Relaxed structures from a DFT study of these cases:
- bulk wurtzite AlN; stress-free
- bulk hcp Hf; stress-free
- a shorted capacitor of wurtzite AlN (0001) between Hf(0001) electrodes; 8 cation planes thick, hcp Hf strained to fit the film, single domain

They can include metastable forms, forms that only their symmetry keeps from distorting, and reference structures, such as a clean host or a free molecule. Many lattices were held, and may come from another functional. Learned potentials proposed many of the starting structures, and made any amorphous part.

A periodic stack of film and electrode (8 Al, 4 Hf and 8 N atoms), relaxed in r2SCAN+rVV10 with its third lattice vector free:
20
Lattice="3.1007 0 0 -1.5503 2.6853 0 -0.0942 -0.0679 29.8759" pbc="T T T"
Al 1.517 2.669 -0.001
N 1.517 2.665 1.903
Al 1.517 0.875 2.484
N 1.52 0.875 4.378
Al 1.52 2.665 4.973
N 1.522 2.665 6.866
Al 1.522 0.875 7.46
N 1.524 0.876 9.352
Al -0.026 -0.019 9.946
N -0.025 -0.016 11.837
Al 1.525 0.879 12.43
N 1.526 0.878 14.321
Al -0.025 -0.017 14.914
N -0.027 -0.018 16.805
Al 1.522 0.877 17.426
Hf -0.03 -0.02 19.862
Hf 1.483 0.86 22.38
Hf 1.438 2.614 25.014
N -0.123 1.715 26.327
Hf 1.417 0.816 27.657
